Relaxed structures from a DFT study of an adlayer of CH3O on Al/Ir-terminated IrAl(110)

They can include metastable forms and reference structures, such as a clean host or a free molecule. Learned potentials proposed many of the starting structures, and made any amorphous part.

A slab (Al32C10H30Ir32O10), relaxed in rev-vdW-DF2 with the first 32 atoms held:
114
Lattice="10.4141 0 0 -3.4714 9.8185 0 0 0 25" pbc="T T F"
Ir 0.868 1.227 6
Al 3.471 1.227 6
Ir 6.075 1.227 6
Al 8.678 1.227 6
Al 0 3.682 6
Ir 2.603 3.682 6
Al 5.207 3.682 6
Ir 7.81 3.682 6
Ir -0.868 6.136 6
Al 1.736 6.136 6
Ir 4.339 6.136 6
Al 6.943 6.136 6
Al -1.736 8.591 6
Ir 0.868 8.591 6
Al 3.471 8.591 6
Ir 6.075 8.591 6
Al 0 0 8.126
Ir 2.603 0 8.126
Al 5.207 0 8.126
Ir 7.81 0 8.126
Ir -0.868 2.455 8.126
Al 1.736 2.455 8.126
Ir 4.339 2.455 8.126
Al 6.943 2.455 8.126
Al -1.736 4.909 8.126
Ir 0.868 4.909 8.126
Al 3.471 4.909 8.126
Ir 6.075 4.909 8.126
Ir -2.603 7.364 8.126
Al 0 7.364 8.126
Ir 2.603 7.364 8.126
Al 5.207 7.364 8.126
Ir 0.874 1.225 10.199
Al 3.457 1.242 10.227
Ir 6.079 1.216 10.234
Al 8.683 1.224 10.232
Al 0.019 3.658 10.248
Ir 2.613 3.678 10.209
Al 5.228 3.694 10.241
Ir 7.824 3.669 10.237
Ir -0.864 6.126 10.234
Al 1.74 6.134 10.231
Ir 4.346 6.134 10.199
Al 6.928 6.15 10.228
Al -1.715 8.604 10.24
Ir 0.881 8.579 10.236
Al 3.49 8.567 10.249
Ir 6.084 8.587 10.209
Ir -0.675 2.317 12.236
Ir 4.457 2.386 12.185
Ir 0.986 4.786 12.215
Ir 6.219 4.9 12.208
Ir 2.796 7.226 12.237
Ir -2.486 7.296 12.184
Ir 4.457 9.696 12.215
Ir -0.724 9.81 12.207
Al 6.981 2.392 12.544
Al -1.665 4.79 12.537
Al 3.538 4.837 12.477
Al 0.037 7.301 12.543
Al -3.406 9.746 12.476
Al 1.806 9.7 12.54
O 6.356 0.838 13.823
Al 1.501 2.777 13.751
O 8.257 3.099 13.8
O -0.584 5.746 13.82
Al 4.971 7.685 13.752
O 1.312 8.013 13.798
O 3.35 3.491 13.891
O 6.818 8.402 13.892
O 1.994 0.996 14.03
O 5.469 5.905 14.032
H 3.836 1.254 14.945
H 7.313 6.169 14.943
C 2.901 0.706 15.096
H 8.668 1.492 15.061
C 8.608 2.589 15.104
H 5.014 3.535 15.123
H 6.623 4.547 15.088
C 6.38 5.617 15.095
H 1.729 6.413 15.065
C 1.66 7.509 15.105
H -1.938 8.436 15.132
H -0.33 9.454 15.089
C 3.938 3.714 15.196
C -3.013 8.627 15.199
C 6.254 0.738 15.266
C -0.686 5.644 15.262
H -0.83 2.99 15.364
O 1.171 3.285 15.425
H 2.632 7.918 15.369
O 4.639 8.19 15.428
H 5.403 0.103 15.531
H 3.75 4.753 15.502
H -1.527 4.997 15.525
H -3.192 9.669 15.498
H 7.166 0.288 15.669
H 6.087 1.74 15.684
H 0.232 5.208 15.666
H -0.867 6.643 15.681
H 7.851 2.901 15.843
H 0.896 7.817 15.839
H 3.493 3.042 15.933
H 6.947 7.962 15.937
H 2.463 0.97 16.072
H 5.942 5.879 16.072
C 0.965 2.85 16.728
C 4.426 7.745 16.727
H 0.518 1.835 16.789
H 3.983 6.728 16.779
H 1.909 2.828 17.313
H 0.277 3.533 17.27
H 5.367 7.722 17.317
H 3.732 8.421 17.269

A slab (Al32C10H30Ir32O10), relaxed in rev-vdW-DF2 with the first 32 atoms held:
114
Lattice="10.4141 0 0 -3.4714 9.8185 0 0 0 25" pbc="T T F"
Ir 0.868 1.227 6
Al 3.471 1.227 6
Ir 6.075 1.227 6
Al 8.678 1.227 6
Al 0 3.682 6
Ir 2.603 3.682 6
Al 5.207 3.682 6
Ir 7.81 3.682 6
Ir -0.868 6.136 6
Al 1.736 6.136 6
Ir 4.339 6.136 6
Al 6.943 6.136 6
Al -1.736 8.591 6
Ir 0.868 8.591 6
Al 3.471 8.591 6
Ir 6.075 8.591 6
Al 0 0 8.126
Ir 2.603 0 8.126
Al 5.207 0 8.126
Ir 7.81 0 8.126
Ir -0.868 2.455 8.126
Al 1.736 2.455 8.126
Ir 4.339 2.455 8.126
Al 6.943 2.455 8.126
Al -1.736 4.909 8.126
Ir 0.868 4.909 8.126
Al 3.471 4.909 8.126
Ir 6.075 4.909 8.126
Ir -2.603 7.364 8.126
Al 0 7.364 8.126
Ir 2.603 7.364 8.126
Al 5.207 7.364 8.126
Ir 0.872 1.232 10.202
Al 3.465 1.228 10.218
Ir 6.097 1.206 10.235
Al 8.693 1.234 10.219
Al 0.025 3.676 10.241
Ir 2.614 3.667 10.203
Al 5.188 3.682 10.236
Ir 7.806 3.691 10.226
Ir 4.34 6.133 10.202
Al 6.918 6.142 10.234
Al -1.74 8.581 10.223
Ir 0.888 8.568 10.227
Al 3.495 8.569 10.238
Ir 6.078 8.593 10.182
Ir -0.868 6.133 10.275
Al 1.758 6.107 10.254
Ir -0.732 2.42 12.216
Ir 4.425 2.351 12.175
Ir 6.128 4.839 12.189
Ir 2.777 7.218 12.227
Ir 7.615 7.45 12.227
Ir -0.744 9.736 12.158
Ir 4.534 9.713 12.196
Ir 0.966 4.826 12.277
Al 0.132 0.095 12.494
Al 6.994 2.402 12.508
Al -1.732 4.918 12.497
Al 0.052 7.324 12.511
Al 1.836 9.737 12.526
Al 5.136 7.365 13.242
O 1.527 0.719 13.822
O 6.503 0.923 13.759
Al 1.327 2.688 13.765
O 8.224 3.381 13.756
Al 3.066 5.12 13.76
O -1.042 6.265 13.777
O 1.321 8.279 13.757
O 3.235 3.122 13.901
O 4.966 5.447 13.946
O 4.965 7.893 14.949
H -2.193 8.771 14.851
H 6.22 4.221 15.047
C -1.736 9.756 15.019
C 3.855 2.616 15.114
H 4.926 2.816 15.058
C 8.648 3.212 15.125
C 5.743 5.202 15.139
C 1.603 8.001 15.148
C 6.562 0.865 15.204
H 3.695 1.535 15.167
H 6.518 5.974 15.213
C -1.066 6.292 15.222
H -0.659 9.627 15.188
H 8.895 2.16 15.313
H -0.864 3.799 15.28
H 1.356 6.959 15.34
H 2.674 8.141 15.333
H 7.344 0.164 15.506
O 1.002 2.635 15.477
O 2.605 5.255 15.46
H 5.597 0.533 15.596
H 6.768 1.859 15.607
H -0.217 5.714 15.613
H -2.004 5.856 15.583
H -0.993 7.325 15.575
H 6.084 9.54 15.576
H 7.856 3.554 15.81
H 1 8.666 15.789
H 1.271 0.452 15.869
C 5.722 8.547 15.915
H 3.411 3.115 15.984
H 5.108 5.238 16.029
H 6.615 7.965 16.23
H 3.656 6.624 16.636
C 2.944 5.781 16.705
C 0.872 3.087 16.774
H 0.8 4.188 16.847
H 5.118 8.713 16.831
H 2.044 6.151 17.241
H -0.032 2.656 17.258
H 1.739 2.785 17.4
H 3.392 5.005 17.363

A slab (Al32C12H36Ir32O12), relaxed in rev-vdW-DF2 with the first 32 atoms held:
124
Lattice="10.4141 0 0 -3.4714 9.8185 0 0 0 25" pbc="T T F"
Ir 0.868 1.227 6
Al 3.471 1.227 6
Ir 6.075 1.227 6
Al 8.678 1.227 6
Al 0 3.682 6
Ir 2.603 3.682 6
Al 5.207 3.682 6
Ir 7.81 3.682 6
Ir -0.868 6.136 6
Al 1.736 6.136 6
Ir 4.339 6.136 6
Al 6.943 6.136 6
Al -1.736 8.591 6
Ir 0.868 8.591 6
Al 3.471 8.591 6
Ir 6.075 8.591 6
Al 0 0 8.126
Ir 2.603 0 8.126
Al 5.207 0 8.126
Ir 7.81 0 8.126
Ir -0.868 2.455 8.126
Al 1.736 2.455 8.126
Ir 4.339 2.455 8.126
Al 6.943 2.455 8.126
Al -1.736 4.909 8.126
Ir 0.868 4.909 8.126
Al 3.471 4.909 8.126
Ir 6.075 4.909 8.126
Ir -2.603 7.364 8.126
Al 0 7.364 8.126
Ir 2.603 7.364 8.126
Al 5.207 7.364 8.126
Ir 0.873 1.226 10.214
Al 3.45 1.226 10.223
Ir 6.088 1.215 10.217
Al 8.708 1.198 10.243
Al 0.038 3.664 10.236
Ir 2.61 3.68 10.207
Al 5.201 3.701 10.222
Ir 7.827 3.67 10.225
Ir -0.855 6.125 10.217
Al 1.766 6.108 10.243
Ir 4.344 6.136 10.214
Al 6.922 6.135 10.223
Al -1.742 8.61 10.222
Ir 0.884 8.579 10.225
Al 3.509 8.574 10.236
Ir 6.081 8.589 10.206
Ir 4.402 2.409 12.131
Ir -2.54 7.318 12.132
Ir -0.722 2.36 12.232
Ir 0.989 4.816 12.245
Ir 6.131 4.865 12.18
Ir 2.75 7.269 12.231
Ir 4.461 9.724 12.245
Ir -0.811 9.775 12.18
Al 6.985 2.397 12.441
Al 0.042 7.306 12.441
Al -1.685 4.871 12.457
Al 1.786 9.78 12.457
Al 10.013 0.3 13.729
Al 1.358 2.717 13.723
O 8.074 3.452 13.69
Al 3.07 5.21 13.73
Al 4.829 7.626 13.723
O 1.132 8.36 13.69
O 6.322 0.978 13.771
O 3.272 3.229 13.83
O -0.621 5.888 13.772
O 6.743 8.138 13.83
O 1.527 0.737 13.976
O 4.998 5.647 13.978
H 4.058 1.599 14.811
H 5.101 3.017 14.761
H 7.526 6.508 14.814
H -1.842 7.925 14.762
C 4.075 2.682 14.902
C 7.545 7.591 14.903
C 8.385 3.04 15.04
C 1.442 7.949 15.04
H 8.282 1.962 15.077
H 6.366 4.521 15.062
H 1.338 6.871 15.078
H -0.578 9.427 15.059
C 6.326 0.796 15.211
C -0.617 5.706 15.212
C 2.098 0.33 15.259
H -0.989 3.277 15.264
C 5.569 5.24 15.261
H 2.483 8.186 15.264
O 9.588 0.348 15.439
O 0.971 2.924 15.434
O 2.644 5.257 15.438
O 4.441 7.834 15.433
H 7.16 0.138 15.479
H 5.381 0.346 15.525
H 0.217 5.047 15.479
H -1.562 5.256 15.525
H 6.418 1.761 15.718
H -0.525 6.671 15.719
H 2.499 1.191 15.784
H 7.704 3.518 15.764
H 5.966 6.102 15.787
H 0.762 8.428 15.764
H 3.69 3.012 15.875
H 4.786 4.805 15.884
H 7.16 7.923 15.876
H -2.156 9.716 15.884
C 9.448 0.868 16.715
C 2.505 5.777 16.715
H 9.601 1.954 16.761
C 1.296 2.984 16.783
H 2.655 6.863 16.762
C 4.764 7.896 16.783
H 2.27 3.457 16.97
H 5.738 8.368 16.971
H 8.443 0.665 17.131
H 1.5 5.571 17.131
H 1.321 1.985 17.257
H 0.543 3.575 17.346
H 4.787 6.897 17.259
H 4.011 8.489 17.343
H 10.177 0.415 17.422
H 3.234 5.324 17.421

A slab (Al32C12H36Ir32O12), relaxed in rev-vdW-DF2 with the first 32 atoms held:
124
Lattice="10.4141 0 0 -3.4714 9.8185 0 0 0 25" pbc="T T F"
Ir 0.868 1.227 6
Al 3.471 1.227 6
Ir 6.075 1.227 6
Al 8.678 1.227 6
Al 0 3.682 6
Ir 2.603 3.682 6
Al 5.207 3.682 6
Ir 7.81 3.682 6
Ir -0.868 6.136 6
Al 1.736 6.136 6
Ir 4.339 6.136 6
Al 6.943 6.136 6
Al -1.736 8.591 6
Ir 0.868 8.591 6
Al 3.471 8.591 6
Ir 6.075 8.591 6
Al 0 0 8.126
Ir 2.603 0 8.126
Al 5.207 0 8.126
Ir 7.81 0 8.126
Ir -0.868 2.455 8.126
Al 1.736 2.455 8.126
Ir 4.339 2.455 8.126
Al 6.943 2.455 8.126
Al -1.736 4.909 8.126
Ir 0.868 4.909 8.126
Al 3.471 4.909 8.126
Ir 6.075 4.909 8.126
Ir -2.603 7.364 8.126
Al 0 7.364 8.126
Ir 2.603 7.364 8.126
Al 5.207 7.364 8.126
Ir 0.874 1.207 10.228
Al 3.469 1.226 10.239
Al 8.673 1.208 10.19
Ir 6.079 1.253 10.201
Al 0.014 3.696 10.243
Ir 2.595 3.666 10.218
Ir 7.816 3.685 10.191
Al 1.73 6.117 10.19
Ir 4.345 6.116 10.229
Al 6.94 6.136 10.239
Ir -0.863 6.162 10.201
Ir 0.872 8.594 10.192
Al 3.486 8.605 10.243
Ir 6.067 8.575 10.218
Al 5.207 3.693 10.292
Al -1.736 8.602 10.292
Ir 9.473 2.435 12.097
Ir 2.53 7.344 12.097
Ir 7.885 0.052 12.193
Ir 0.942 4.961 12.193
Ir 2.54 0.027 12.281
Ir 4.49 2.393 12.271
Ir 6.012 4.936 12.281
Ir -2.452 7.302 12.271
Al 8.661 4.87 12.368
Al 1.718 9.779 12.369
Al 1.816 2.514 12.501
Al 5.288 7.422 12.502
O 0.312 1.849 13.776
O 3.787 6.759 13.776
Al 6.377 2.562 13.906
O 7.625 4.037 13.897
Al 4.157 4.894 13.948
Al -0.565 7.472 13.907
O 0.684 8.945 13.899
Al -2.785 9.804 13.948
O 2.883 3.436 13.968
O 6.354 8.347 13.969
O 7.476 1.124 14.093
O 0.535 6.034 14.093
H 0.056 3.727 14.528
H 3.527 8.636 14.528
C -0.14 2.702 14.847
C 3.333 7.611 14.847
H 9.202 2.573 14.964
H 2.262 7.478 14.966
H 4.818 0.722 15.079
H 2.383 1.766 15.12
H 8.282 5.636 15.074
H 5.854 6.678 15.123
C 7.734 4.695 15.195
C 0.796 9.601 15.198
H 8.735 0.071 15.343
C 2.868 2.735 15.256
H 1.792 4.98 15.344
C 6.341 7.647 15.258
C 7.857 0.719 15.408
C 0.915 5.628 15.409
H 3.898 2.604 15.59
O 5.885 2.592 15.585
H 6.73 4.886 15.587
O -1.058 7.501 15.586
H 7.371 7.515 15.59
H -0.208 9.795 15.59
O 0.919 0.147 15.673
O 4.387 5.055 15.673
H 0.385 2.461 15.774
H 3.861 7.371 15.774
H 7.041 0.194 15.928
H 8.272 4.038 15.896
H 0.098 5.103 15.928
H 1.331 8.941 15.898
H 8.112 1.588 16.026
H 2.308 3.324 15.994
H 1.169 6.497 16.027
H 5.783 8.237 15.996
C 0.531 0.323 16.994
C 5.948 2.678 16.964
C 3.999 5.229 16.994
C -0.996 7.585 16.965
H -0.334 1.008 17.102
H 3.134 5.915 17.102
H 6.215 3.693 17.313
H -0.732 8.601 17.315
H 6.689 1.976 17.4
H 4.97 2.425 17.423
H -0.252 6.885 17.4
H -1.973 7.329 17.423
H 3.711 4.275 17.479
H -3.226 9.188 17.48
H 1.361 0.754 17.59
H 4.828 5.657 17.592

A slab (Al32C12H36Ir32O12), relaxed in rev-vdW-DF2 with the first 32 atoms held:
124
Lattice="10.4141 0 0 -3.4714 9.8185 0 0 0 25" pbc="T T F"
Ir 0.868 1.227 6
Al 3.471 1.227 6
Ir 6.075 1.227 6
Al 8.678 1.227 6
Al 0 3.682 6
Ir 2.603 3.682 6
Al 5.207 3.682 6
Ir 7.81 3.682 6
Ir -0.868 6.136 6
Al 1.736 6.136 6
Ir 4.339 6.136 6
Al 6.943 6.136 6
Al -1.736 8.591 6
Ir 0.868 8.591 6
Al 3.471 8.591 6
Ir 6.075 8.591 6
Al 0 0 8.126
Ir 2.603 0 8.126
Al 5.207 0 8.126
Ir 7.81 0 8.126
Ir -0.868 2.455 8.126
Al 1.736 2.455 8.126
Ir 4.339 2.455 8.126
Al 6.943 2.455 8.126
Al -1.736 4.909 8.126
Ir 0.868 4.909 8.126
Al 3.471 4.909 8.126
Ir 6.075 4.909 8.126
Ir -2.603 7.364 8.126
Al 0 7.364 8.126
Ir 2.603 7.364 8.126
Al 5.207 7.364 8.126
Ir 0.857 1.238 10.224
Al 3.48 1.212 10.223
Ir 6.068 1.228 10.208
Al 8.643 1.251 10.242
Al -0.035 3.705 10.236
Ir 2.587 3.695 10.217
Al 5.224 3.677 10.224
Ir 7.801 3.684 10.214
Ir -0.875 6.137 10.208
Ir 4.328 6.147 10.224
Al 6.952 6.121 10.223
Al 1.701 6.16 10.242
Al -1.719 8.587 10.224
Ir 0.858 8.593 10.214
Al 3.436 8.614 10.236
Ir 6.058 8.604 10.217
Ir 4.275 2.498 12.137
Ir 7.746 7.407 12.137
Ir 2.545 0.042 12.18
Ir 7.666 0.093 12.232
Ir 9.42 2.545 12.244
Ir 0.724 5.002 12.232
Ir 6.017 4.951 12.18
Ir 2.477 7.455 12.244
Al 10.373 0.059 12.434
Al 1.684 2.502 12.449
Al 3.43 4.968 12.435
Al 5.155 7.412 12.448
Al 7.361 2.17 13.734
O 2.308 3.955 13.682
Al -1.356 4.644 13.718
Al 0.418 7.079 13.735
O 5.779 8.864 13.682
Al 2.115 9.553 13.718
O 0.705 1.449 13.775
O 4.177 6.357 13.775
O 5.399 1.716 13.869
O -1.543 6.626 13.869
O 7.15 4.133 13.951
O 0.207 9.043 13.952
H 3.584 1.992 14.829
H 4.623 3.412 14.757
H 7.055 6.904 14.827
H -2.319 8.323 14.755
C 4.617 2.335 14.92
C -2.326 7.246 14.918
H 2.149 0.052 15.069
H 9.194 0.516 15.098
C 2.101 4.355 15.053
H 5.618 4.958 15.067
H 2.253 5.425 15.098
C 5.572 9.264 15.053
C 0.733 1.71 15.203
C 6.6 4.534 15.244
C 4.205 6.619 15.203
C -0.342 9.443 15.245
H 1.066 4.163 15.341
H 4.538 9.072 15.341
H -0.012 2.482 15.425
O -1.008 4.279 15.415
H 3.46 7.391 15.425
O 2.465 9.187 15.414
O 7.551 1.868 15.452
H 1.729 2.06 15.488
O 0.608 6.777 15.453
H 5.202 6.968 15.488
H 3.775 0.353 15.723
H 2.809 3.832 15.716
H 7.242 5.266 15.72
H 6.281 8.742 15.715
H 0.524 0.8 15.772
H 3.997 5.708 15.772
H 5.039 2.093 15.905
H 6.543 3.66 15.895
H -1.906 7.004 15.904
H -0.401 8.568 15.895
C 8.113 1.787 16.713
C 1.172 6.694 16.713
H 9.099 2.265 16.78
C -1.093 4.64 16.757
H 2.159 7.17 16.78
C 2.382 9.547 16.757
H 5.958 0.811 16.914
H -0.987 5.723 16.913
H 8.238 0.738 17.045
H 1.294 5.644 17.045
H 8.367 4.329 17.219
H 1.429 9.233 17.22
H -0.288 4.153 17.345
H 3.189 9.06 17.343
H 7.467 2.275 17.474
H 0.527 7.183 17.475

A slab (Al32C12H36Ir32O12), relaxed in rev-vdW-DF2 with the first 32 atoms held:
124
Lattice="10.4141 0 0 -3.4714 9.8185 0 0 0 25" pbc="T T F"
Ir 0.868 1.227 6
Al 3.471 1.227 6
Ir 6.075 1.227 6
Al 8.678 1.227 6
Al 0 3.682 6
Ir 2.603 3.682 6
Al 5.207 3.682 6
Ir 7.81 3.682 6
Ir -0.868 6.136 6
Al 1.736 6.136 6
Ir 4.339 6.136 6
Al 6.943 6.136 6
Al -1.736 8.591 6
Ir 0.868 8.591 6
Al 3.471 8.591 6
Ir 6.075 8.591 6
Al 0 0 8.126
Ir 2.603 0 8.126
Al 5.207 0 8.126
Ir 7.81 0 8.126
Ir -0.868 2.455 8.126
Al 1.736 2.455 8.126
Ir 4.339 2.455 8.126
Al 6.943 2.455 8.126
Al -1.736 4.909 8.126
Ir 0.868 4.909 8.126
Al 3.471 4.909 8.126
Ir 6.075 4.909 8.126
Ir -2.603 7.364 8.126
Al 0 7.364 8.126
Ir 2.603 7.364 8.126
Al 5.207 7.364 8.126
Ir 0.873 1.206 10.228
Al 3.469 1.226 10.24
Al 8.672 1.207 10.191
Ir 6.079 1.252 10.201
Al 0.014 3.696 10.244
Ir 2.595 3.666 10.218
Ir 7.815 3.684 10.191
Al 1.729 6.116 10.191
Ir 4.345 6.115 10.228
Al 6.94 6.135 10.239
Ir -0.864 6.162 10.201
Ir 0.873 8.594 10.191
Al 3.485 8.605 10.243
Ir 6.066 8.575 10.218
Al 5.207 3.692 10.291
Al -1.736 8.601 10.291
Ir 9.472 2.433 12.097
Ir 2.529 7.343 12.096
Ir 7.884 0.05 12.194
Ir 0.941 4.96 12.194
Ir 2.541 0.024 12.28
Ir 4.491 2.391 12.271
Ir 6.012 4.933 12.279
Ir -2.452 7.301 12.271
Al 8.659 4.868 12.37
Al 1.717 9.777 12.37
Al 1.817 2.511 12.501
Al 5.288 7.42 12.501
O 0.315 1.845 13.773
O 3.787 6.754 13.773
Al 6.377 2.556 13.909
O 7.626 4.029 13.899
Al 4.157 4.89 13.945
Al -0.566 7.465 13.91
O 0.684 8.938 13.899
Al -2.786 9.799 13.946
O 2.883 3.433 13.966
O 6.353 8.342 13.966
O 7.472 1.115 14.098
O 0.529 6.024 14.098
H 0.036 3.721 14.524
H 3.508 8.63 14.524
C -0.14 2.694 14.847
C 3.331 7.603 14.847
H 9.206 2.545 14.976
H 2.263 7.455 14.975
H 4.823 0.71 15.082
H 2.388 1.759 15.113
H 8.295 5.619 15.083
H 5.858 6.669 15.116
C 7.74 4.682 15.2
C 0.797 9.591 15.2
H 8.725 0.056 15.348
C 2.873 2.728 15.252
H 1.781 4.963 15.349
C 6.343 7.638 15.253
C 7.85 0.706 15.413
C 0.907 5.615 15.413
H 3.904 2.595 15.581
O 5.886 2.587 15.588
H 6.737 4.88 15.592
O -1.057 7.495 15.588
H 7.374 7.506 15.582
H -0.206 9.788 15.592
O 0.918 0.142 15.671
O 4.39 5.052 15.67
H 0.399 2.465 15.769
H 3.869 7.373 15.769
H 7.032 0.182 15.931
H 8.273 4.019 15.899
H 0.088 5.092 15.932
H 1.33 8.928 15.898
H 8.106 1.573 16.033
H 2.316 3.314 15.993
H 1.164 6.481 16.034
H 5.786 8.225 15.994
C 0.527 0.317 16.991
C 5.941 2.668 16.968
C 3.999 5.226 16.991
C -1.003 7.577 16.968
H -0.332 1.01 17.099
H 3.144 5.923 17.1
H 6.209 3.682 17.321
H -0.735 8.591 17.321
H 6.677 1.963 17.406
H 4.959 2.417 17.42
H -0.265 6.872 17.405
H -1.984 7.325 17.42
H 3.698 4.275 17.471
H -3.24 9.184 17.474
H 1.359 0.738 17.591
H 4.833 5.641 17.592

A slab (Al32C13H39Ir32O13), relaxed in rev-vdW-DF2 with the first 32 atoms held:
129
Lattice="10.4141 0 0 -3.4714 9.8185 0 0 0 25" pbc="T T F"
Ir 0.868 1.227 6
Al 3.471 1.227 6
Ir 6.075 1.227 6
Al 8.678 1.227 6
Al 0 3.682 6
Ir 2.603 3.682 6
Al 5.207 3.682 6
Ir 7.81 3.682 6
Ir -0.868 6.136 6
Al 1.736 6.136 6
Ir 4.339 6.136 6
Al 6.943 6.136 6
Al -1.736 8.591 6
Ir 0.868 8.591 6
Al 3.471 8.591 6
Ir 6.075 8.591 6
Al 0 0 8.126
Ir 2.603 0 8.126
Al 5.207 0 8.126
Ir 7.81 0 8.126
Ir -0.868 2.455 8.126
Al 1.736 2.455 8.126
Ir 4.339 2.455 8.126
Al 6.943 2.455 8.126
Al -1.736 4.909 8.126
Ir 0.868 4.909 8.126
Al 3.471 4.909 8.126
Ir 6.075 4.909 8.126
Ir -2.603 7.364 8.126
Al 0 7.364 8.126
Ir 2.603 7.364 8.126
Al 5.207 7.364 8.126
Al 8.707 1.223 10.132
Ir 4.327 6.159 10.147
Ir 0.91 1.206 10.223
Al 3.515 1.232 10.189
Ir 6.113 1.193 10.224
Al -0.075 3.646 10.21
Ir 2.571 3.686 10.215
Al 5.172 3.713 10.221
Ir 7.768 3.701 10.213
Ir -0.877 6.137 10.205
Al 1.753 6.172 10.249
Al 6.972 6.154 10.24
Ir 0.856 8.583 10.233
Ir 6.082 8.585 10.209
Al -1.743 8.576 10.304
Al 3.432 8.558 10.385
Ir 4.242 2.536 12.14
Ir 0.648 4.953 12.114
Ir 5.836 5.131 12.15
Ir 2.726 0.034 12.169
Ir 7.959 0.114 12.192
Ir 9.355 2.413 12.189
Ir 7.735 7.464 12.281
Al 1.617 2.51 12.385
Al 6.835 2.663 12.435
Ir 2.844 7.021 12.366
Al 5.311 7.527 13.059
Al 0.275 7.11 13.283
Al 3.551 4.714 13.377
O 9.524 0.659 13.673
O 5.753 1.671 13.714
O 1.809 3.981 13.701
Al 2.539 9.49 13.657
Al -1.394 4.463 13.776
O 7.155 4.463 13.757
O 0.658 8.984 13.788
Al -2.844 9.425 13.797
O 1.676 1.285 13.852
O 1.792 6.764 14.343
H 3.605 1.122 14.547
O -1.021 6.304 14.464
C 2.687 1.609 14.834
H 2.915 2.666 14.817
O 5.261 7.724 14.802
H 8.214 1.617 14.938
H 5.308 3.267 14.917
C 6.712 5.174 14.941
H 5.633 5.269 14.913
H 7.147 6.172 14.89
C 9.05 0.929 15.011
C 5.718 2.272 15.039
H 0.531 3.055 15.017
C 1.182 3.93 14.994
O 3.878 4.628 15.131
H 0.603 4.84 15.136
C 0.232 8.947 15.197
H -0.845 9.07 15.227
O 2.941 9.454 15.347
O 8.907 3.686 15.386
H 6.726 2.325 15.463
O -2.692 9.121 15.526
H 5.289 9.803 15.466
H 9.858 1.413 15.564
H 3.397 6.859 15.616
H 0.497 7.985 15.604
H 5.08 1.692 15.707
C 2.317 6.772 15.667
H 2.349 1.308 15.829
H 1.926 3.869 15.784
H 7.034 4.639 15.84
H 0.742 9.701 15.788
C -1.131 6.475 15.908
H -1.537 7.463 16.122
C 5.537 7.492 16.143
H 2.036 5.844 16.175
H -1.811 5.732 16.309
H 6.601 7.281 16.329
H 1.944 7.605 16.267
H -0.152 6.335 16.39
C 4.032 4.312 16.472
H 4.957 6.645 16.547
H 3.65 3.3 16.722
C 9.157 3.516 16.729
C 3.028 9.698 16.699
H 5.095 4.33 16.785
H 5.284 8.375 16.757
C -2.55 9.557 16.838
H 7.275 0.635 16.942
H 0.593 0.786 16.994
H 9 2.463 17.042
H -0.223 3.791 17.035
H 5.549 0.263 17.139
H 3.499 5.027 17.129
H -1.492 9.497 17.18
H 3.281 8.782 17.267
H 8.473 4.121 17.368
H -3.14 8.928 17.53
